Relaxed surfaces of CoNiTi2Sb2 (P-4m2)

Miller indices refer to the conventional cell with roughly a = 4.2 Å, c = 5.9 Å. A slab's termination, or an adsorbate's site, needn't be the most stable one. Unless it was free, the lattice is the bulk crystal's, which may come from another functional.

A (100) slab (4 Co, 4 Ni, 8 Sb and 8 Ti atoms), relaxed in r2SCAN with the first 12 atoms held:
24
Lattice="4.1581 0 0 0 5.8858 0 0 0 29.2533" pbc="T T F"
Co 0 0 11.508
Ti 2.079 1.421 11.508
Sb 2.079 4.401 11.508
Sb 0 1.484 13.587
Ni 2.079 2.943 13.587
Ti 0 4.464 13.587
Co 0 0 15.666
Ti 2.079 1.421 15.666
Sb 2.079 4.401 15.666
Sb 0 1.484 17.745
Ni 2.079 2.943 17.745
Ti 0 4.464 17.745
Sb 2.079 4.264 7.126
Ti 2.079 1.301 7.431
Co 0 5.826 7.579
Ti 0 4.456 9.337
Ni 2.079 2.922 9.449
Sb 0 1.499 9.452
Sb 2.079 4.427 19.806
Co 0 5.854 19.777
Ti 2.079 1.427 19.875
Ni 2.079 2.931 21.731
Ti 0 4.388 21.792
Sb 0 1.393 22.079

A (001) slab (6 Co, 6 Ni, 12 Sb and 12 Ti atoms), relaxed in r2SCAN:
36
Lattice="5.8804 0 0 0 5.8804 0 0 0 32.3573" pbc="T T F"
Ni 2.94 0 7.748
Sb 1.384 1.556 8.686
Sb 4.496 4.324 8.686
Ti 4.42 1.48 8.96
Ti 1.46 4.4 8.96
Co 0 0 10.349
Co 2.94 2.94 10.349
Ti 1.473 1.467 11.666
Ti 4.407 4.413 11.666
Sb 4.41 1.47 11.803
Sb 1.47 4.41 11.803
Ni 0 2.94 13.245
Ni 2.94 0 13.251
Sb 1.469 1.471 14.684
Sb 4.411 4.409 14.684
Ti 4.41 1.47 14.764
Ti 1.47 4.41 14.764
Co 0 0 16.179
Co 2.94 2.94 16.179
Ti 1.47 1.47 17.593
Ti 4.41 4.41 17.593
Sb 4.409 1.469 17.673
Sb 1.471 4.411 17.673
Ni 2.94 0 19.113
Ni 0 2.94 19.107
Sb 1.47 1.47 20.554
Sb 4.41 4.41 20.554
Ti 4.413 1.473 20.691
Ti 1.467 4.407 20.691
Co 0 0 22.009
Co 2.94 2.94 22.009
Ti 1.48 1.46 23.397
Ti 4.4 4.42 23.397
Sb 4.324 1.384 23.672
Sb 1.556 4.496 23.672
Ni 0 2.94 24.609

A (112) slab (5 Co, 5 Ni, 10 Sb and 10 Ti atoms), relaxed in r2SCAN:
30
Lattice="5.8804 0 0 0 8.3199 0 0 0 23.0907" pbc="T T F"
Sb 4.478 4.167 7.197
Sb 4.493 8.314 7.182
Ni 2.957 2.073 7.549
Ti 1.507 4.198 7.507
Ti 1.548 8.281 7.459
Co 2.924 6.251 7.609
Ti 4.392 2.118 9.441
Ti 4.354 6.213 9.36
Ni 5.859 0.011 9.478
Sb 1.434 2.07 9.468
Co 0.013 4.149 9.491
Sb 1.398 6.251 9.51
Sb 4.386 0.005 11.544
Co 2.898 2.086 11.545
Ti 1.459 4.125 11.508
Sb 4.386 4.166 11.547
Ni 2.903 6.246 11.545
Ti 1.459 0.046 11.583
Co 0.013 0.022 13.6
Sb 1.434 2.101 13.623
Ti 4.392 2.053 13.65
Ni 5.859 4.161 13.612
Sb 1.398 6.24 13.581
Ti 4.354 6.279 13.731
Ni 2.957 2.099 15.542
Co 2.924 6.24 15.481
Ti 1.548 4.21 15.632
Ti 1.507 8.294 15.583
Sb 4.478 0.005 15.893
Sb 4.493 4.177 15.908

A (101) slab (5 Co, 5 Ni, 10 Sb and 10 Ti atoms), relaxed in r2SCAN with the first 14 atoms held:
30
Lattice="4.1581 0 0 0 7.2064 0 0 0 30.0188" pbc="T T F"
Co 0 2.408 11.603
Ni 2.079 6.011 11.603
Ti 2.079 3.569 12.423
Ti 0 0.047 12.481
Sb 2.079 6.003 14.142
Sb 0 2.421 14.157
Co 0 0.009 14.999
Ni 2.079 3.612 14.999
Ti 2.079 1.17 15.819
Ti 0 4.855 15.877
Sb 2.079 3.603 17.538
Sb 0 0.022 17.553
Ni 2.079 1.213 18.395
Co 0 4.816 18.395
Sb 2.079 3.617 7.311
Sb 0 7.2 7.326
Ni 2.079 1.211 8.233
Co 0 4.801 8.268
Ti 2.079 5.982 8.946
Ti 0 2.437 8.967
Sb 2.079 1.205 10.712
Sb 0 4.81 10.724
Ti 2.079 5.967 19.226
Ti 0 2.468 19.272
Sb 2.079 1.193 20.93
Sb 0 4.839 20.997
Co 0 2.399 21.748
Ni 2.079 6.036 21.826
Ti 0 0.094 22.517
Ti 2.079 3.547 22.475

A (113) slab (14 Co, 14 Ni, 28 Sb and 28 Ti atoms), relaxed in r2SCAN:
84
Lattice="5.8804 0 0 0 21.208 0 0 0 26.1237" pbc="T T F"
Sb 1.691 1.419 7.551
Ni 0.195 20.616 7.581
Sb 4.536 11.906 7.662
Ti 4.565 1.323 7.96
Ti 1.583 11.872 8.007
Co 0.012 3.276 8.422
Sb 1.549 5.375 8.379
Co 2.892 13.835 8.445
Sb 4.448 15.931 8.384
Ti 4.48 5.279 8.635
Ti 1.497 15.839 8.637
Ni 5.845 7.321 9.099
Ni 2.863 17.879 9.088
Sb 4.375 19.893 9.232
Sb 1.483 9.339 9.261
Ti 4.392 9.489 9.359
Ti 1.478 20.083 9.418
Co 3.018 0.829 9.836
Co 0.049 11.415 9.87
Ti 1.449 2.879 10.117
Ti 4.356 13.479 10.145
Sb 4.366 2.907 10.292
Sb 1.393 13.491 10.326
Ni 2.914 4.932 10.649
Ni 5.816 15.517 10.66
Ti 1.44 6.958 11.006
Sb 4.362 6.971 10.997
Ti 4.339 17.542 10.998
Sb 1.382 17.551 10.997
Co 2.913 8.994 11.44
Co 5.828 19.596 11.421
Ti 4.399 0.36 11.733
Sb 1.446 0.446 11.813
Ti 1.457 10.959 11.775
Sb 4.383 11.037 11.836
Ni 5.86 2.472 12.281
Ni 2.907 13.062 12.303
Sb 1.441 4.516 12.66
Ti 4.386 4.538 12.714
Ti 1.424 15.135 12.734
Sb 4.355 15.115 12.682
Co 5.819 6.534 13.062
Co 2.849 17.138 13.062
Ti 4.386 8.53 13.41
Ti 1.424 19.141 13.39
Sb 4.355 19.161 13.442
Sb 1.441 8.551 13.464
Ni 2.907 0.005 13.821
Ni 5.86 10.596 13.843
Sb 4.383 2.031 14.288
Ti 1.457 2.109 14.349
Sb 1.446 12.622 14.311
Ti 4.399 12.707 14.39
Co 2.913 4.074 14.684
Co 5.828 14.679 14.703
Ti 1.44 6.11 15.117
Sb 4.362 6.096 15.127
Sb 1.382 16.724 15.127
Ti 4.339 16.734 15.126
Ni 2.914 8.136 15.475
Ni 5.816 18.759 15.463
Sb 4.366 10.16 15.832
Sb 1.393 20.785 15.797
Ti 1.449 10.189 16.007
Ti 4.356 20.797 15.979
Co 0.049 1.652 16.254
Co 3.018 12.239 16.288
Ti 1.478 14.193 16.705
Ti 4.392 3.579 16.765
Sb 1.483 3.729 16.862
Sb 4.375 14.383 16.892
Ni 5.845 5.746 17.025
Ni 2.863 16.397 17.036
Ti 4.48 7.788 17.488
Ti 1.497 18.436 17.487
Sb 1.549 7.693 17.745
Co 0.012 9.791 17.702
Sb 4.448 18.345 17.74
Co 2.892 20.44 17.679
Ti 1.583 1.196 18.117
Ti 4.565 11.745 18.163
Sb 4.536 1.162 18.461
Ni 0.195 13.66 18.543
Sb 1.691 11.649 18.573

A (201) slab (6 Co, 6 Ni, 12 Sb and 12 Ti atoms), relaxed in r2SCAN with the first 14 atoms held:
36
Lattice="4.1581 0 0 0 12.4843 0 0 0 26.483" pbc="T T F"
Sb 2.079 2.765 11.271
Ti 0 9.067 11.292
Co 0 4.165 11.765
Ti 2.079 5.505 12.239
Sb 0 11.807 12.26
Ni 2.079 0.698 12.745
Sb 2.079 8.315 13.231
Ti 0 2.132 13.252
Co 0 9.715 13.725
Sb 0 4.872 14.22
Ti 2.079 11.055 14.199
Ni 2.079 6.247 14.706
Sb 2.079 1.38 15.191
Ti 0 7.682 15.212
Sb 2.079 4.217 7.332
Co 0 5.517 8.064
Sb 0 0.648 8.354
Ti 2.079 6.843 8.39
Ni 2.079 2.075 8.868
Ti 0 3.47 9.243
Sb 2.079 9.615 9.159
Co 0 11.031 9.922
Ti 2.079 12.348 10.2
Sb 0 6.256 10.349
Ni 2.079 7.599 10.837
Co 0 2.747 15.652
Ti 2.079 4.096 16.195
Sb 0 10.478 16.209
Ni 2.079 11.838 16.69
Ti 0 0.798 17.135
Sb 2.079 6.966 17.144
Co 0 8.347 17.568
Ti 2.079 9.651 17.992
Sb 0 3.368 18.291
Ni 2.079 4.9 18.459
Ti 0 6.196 18.865
